Relaxed point defects in Nb2Te3 (C2/m)

Each is one defect in a periodic cell, named by the atoms that it adds and removes. Nearby atoms may have rearranged, and its site needn't be the most stable one. Unless it was free, the lattice is the bulk crystal's, which may come from another functional.

One interstitial O atom (Nb28OTe42, net moment 2.4 μB), relaxed in r2SCAN with the lattice free:
71
Lattice="-5.6297 0 8.8375 -11.0133 0 -9.8605 13.9513 -12.7258 -8.326" pbc="T T T"
Nb 3.965 -12.69 -14.37
Te 6.613 -12.688 -13.646
Te 2.196 -10.904 -13.167
Nb 4.874 -10.864 -12.403
Te -3.904 -7.405 -10.823
Nb -6.103 -5.633 -10.653
Te 0.008 -9.144 -10.621
Te 0.251 -12.712 -10.524
Te 4.418 -8.96 -10.312
Te 4.45 -12.647 -10.248
Te 8.206 -10.787 -10.203
Nb 2.218 -10.731 -10.141
Nb 10.184 -12.637 -9.782
Nb -7.4 -3.621 -8.362
Te -9.615 -1.819 -8.162
Te -5.499 -9.171 -8.063
Nb 0.705 -5.419 -8.051
Nb 0.83 -9.056 -7.971
Te -5.398 -5.535 -7.977
Te -1.5 -7.321 -7.826
Te -1.378 -10.954 -7.741
Te 2.823 -7.194 -7.551
Nb 9.026 -10.946 -7.54
Te 2.923 -10.83 -7.465
Te 6.797 -12.72 -7.318
Te 6.821 -9.043 -7.314
Te 11.095 -12.714 -7.096
Nb -9.986 -3.674 -6.044
Nb -1.859 -5.505 -5.722
Nb -1.77 -9.081 -5.643
Te -7.437 -7.352 -5.406
Te -7.338 -3.676 -5.32
Nb 6.463 -10.859 -5.21
Nb 6.552 -7.284 -5.131
Te 0.812 -5.409 -4.979
Te 0.885 -9.013 -4.894
Te -11.651 -1.819 -4.771
Te 9.133 -10.956 -4.468
Te -3.546 -7.308 -4.417
Te -3.551 -3.663 -4.411
Nb -9.078 -5.501 -4.077
Nb -8.979 -1.819 -3.966
Te 4.77 -12.702 -3.9
Te 4.776 -9.056 -3.905
Te 4.888 -5.46 -3.818
Nb -0.88 -7.189 -3.664
Nb -0.837 -3.566 -3.703
Nb 7.441 -9.175 -3.153
Te -6.073 -1.819 -2.014
Te -5.745 -5.577 -1.877
Te -9.502 -3.718 -1.922
Nb -11.69 -1.819 -1.759
Te -0.233 -1.819 -1.679
Te -1.392 -5.316 -1.53
Nb -3.767 -3.727 -1.456
Nb -3.566 -7.345 -1.375
Te 2.7 -7.22 -1.272
Te 2.943 -3.653 -1.175
O -3.412 -1.819 -1.215
Te 6.929 -11.048 -1.018
Nb 4.756 -9.019 -0.864
Nb -13.029 -0.018 0.475
Nb -4.915 -1.819 0.587
Te -10.957 -1.819 0.913
Te -7.155 -3.645 1.008
Te -2.856 -3.651 1.23
Nb 3.522 -7.309 1.378
Te 1.314 -5.411 1.608
Nb -7.514 -1.819 3.167
Te -4.793 -1.819 3.664
Nb -6.467 -0.073 5.134
